Relaxed crystal structures

LaB4N5 (P21), relaxed in r2SCAN:
{"group": "P2_1", "cell": {"a": 3.746, "b": 4.361, "c": 13.709, "beta": 92.33}, "sites": [["La", "2a", 0.2371, 0.333, 0.4075], ["B", "2a", 0.9569, 0.3548, 0.0423], ["N", "2a", 0.9553, 0.6877, 0.0446], ["B", "2a", 0.8732, -0.1451, 0.1324], ["N", "2a", 0.868, 0.1875, 0.1287], ["B", "2a", 0.7838, 0.3543, 0.2159], ["N", "2a", 0.8034, 0.687, 0.2221], ["B", "2a", 0.7402, -0.1369, 0.3137], ["N", "2a", 0.7106, 0.1898, 0.3018], ["N", "2a", 0.7318, 0.7602, 0.4149]]}

LiMgBN2 (R3m), relaxed in r2SCAN:
{"group": "R3m", "cell": {"a": 3.545, "c": 15.579}, "sites": [["B", "3a", 0, 0, 0], ["N", "3a", 0, 0, 0.0873], ["N", "3a", 0, 0, 0.9158], ["Li", "3a", 0, 0, 0.235], ["Mg", "3a", 0, 0, 0.786]]}

Li3BN2 (R-3m), relaxed in r2SCAN:
{"group": "R-3m", "cell": {"a": 3.591, "c": 14.669}, "sites": [["B", "3a", 0, 0, 0], ["N", "6c", 0, 0, 0.0913], ["Li", "6c", 0, 0, 0.2322], ["Li", "3b", 0, 0, 0.5]]}

Mg3B2N4 (P-3m1), relaxed in r2SCAN:
{"group": "P-3m1", "cell": {"a": 3.527, "c": 9.907}, "sites": [["Mg", "1a", 0, 0, 0], ["N", "2d", "1/3", "2/3", 0.1095], ["B", "2d", "1/3", "2/3", 0.2395], ["N", "2d", "1/3", "2/3", 0.3807], ["Mg", "2d", "1/3", "2/3", 0.5994]]}

Li5Mg2B3N6 (P3m1), relaxed in r2SCAN:
{"group": "P3m1", "cell": {"a": 3.555, "c": 15.324}, "sites": [["B", "1a", 0, 0, 0], ["N", "1a", 0, 0, 0.0885], ["N", "1a", 0, 0, 0.9135], ["Li", "1a", 0, 0, 0.242], ["Li", "1a", 0, 0, 0.7724], ["Mg", "1c", "2/3", "1/3", 0.1229], ["N", "1c", "2/3", "1/3", 0.254], ["B", "1c", "2/3", "1/3", 0.3399], ["N", "1c", "2/3", "1/3", 0.4284], ["Li", "1c", "2/3", "1/3", 0.5816], ["Li", "1c", "2/3", "1/3", 0.8343], ["Mg", "1b", "1/3", "2/3", 0.4627], ["N", "1b", "1/3", "2/3", 0.5939], ["B", "1b", "1/3", "2/3", 0.68], ["N", "1b", "1/3", "2/3", 0.7682], ["Li", "1b", "1/3", "2/3", 0.9005]]}
